Crystal record: Cs2GeCl2At2 (I4/mmm)

Cs2GeCl2At2 was modelled from Cs2SnCl2At2 (I4/mmm; itself a constructed crystal) by replacing Sn by Ge.

r2SCAN: meta-GGA DFT (VASP), gave the structure
HSE06: hybrid DFT (VASP), relaxed for itself
PBEsol: plane-wave DFT (VASP), relaxed for itself

Computing times, on virtual CPUs of a shared AMD EPYC server
Method | k-points | One run
r2SCAN (VASP) | 5×5×5 | 2.9 min on 1 CPU
PBEsol (VASP) | 5×5×5 | 2.1 min on 1 CPU
TASK (VASP) | 5×5×5 | 2.3 min on 1 CPU
SCAN (VASP) | 5×5×5 | 2.7 min on 2 CPUs
HSE06 (VASP) | 3×3×3 | 2.7 min on 12 CPUs
One run is the wall time to compute the 7-atom cell from scratch, at fixed geometry with those k-points, plus any analysis of its bands, orbitals and charges, which differs between methods. Semilocal runs correct the energies, forces and stresses of HSE06 (VASP) for a coarse k-mesh, and a single run's time leaves them out.

Spin-orbit coupling splits the 6p bands of At by 2 eV or more, so the gaps, masses and densities of states of a method without it are rough. The HSE06 k-mesh is coarse, which can put its gap about 0.05 eV off.

The crystal is tetragonal (I4/mmm). Its primitive cell in fractional coordinates:
a, b, c = 5.464, 5.464, 10.269 Å; α, β, γ = 105.43°, 74.57°, 90°
Cl 0.5 0 0
Cl 0 0.5 0
Ge 0 0 0
Cs 0.3748 0.6252 0.2504
Cs 0.6252 0.3748 0.7496
At 0.1628 0.8372 0.6744
At 0.8372 0.1628 0.3256

Ge has 2 At at 3.10 and 4 Cl at 2.73 Å.

Property | r2SCAN | HSE06 | PBEsol
Band gap (eV) | 1.80 | 2.26 | 1.46
Formation energy (eV/atom) | −1.477 | −1.423 | −1.307
Volume per atom (Å³) | 40.58 | 41.27 | 38.50
Bulk modulus (GPa) | 15 | n/a | 16
Harmonic-mean electron mass (m_e) | 0.302 | 0.311 | 0.264
Harmonic-mean hole mass (m_e) | 0.54 | 0.56 | 0.41

In r2SCAN the gap is direct; the valence edge is mainly At p, Ge s and Cl p; the conduction edge is mainly Ge p.

At 0 K, PBEsol finds it unstable, with imaginary vibration at the zone centre (down to 121i cm⁻¹).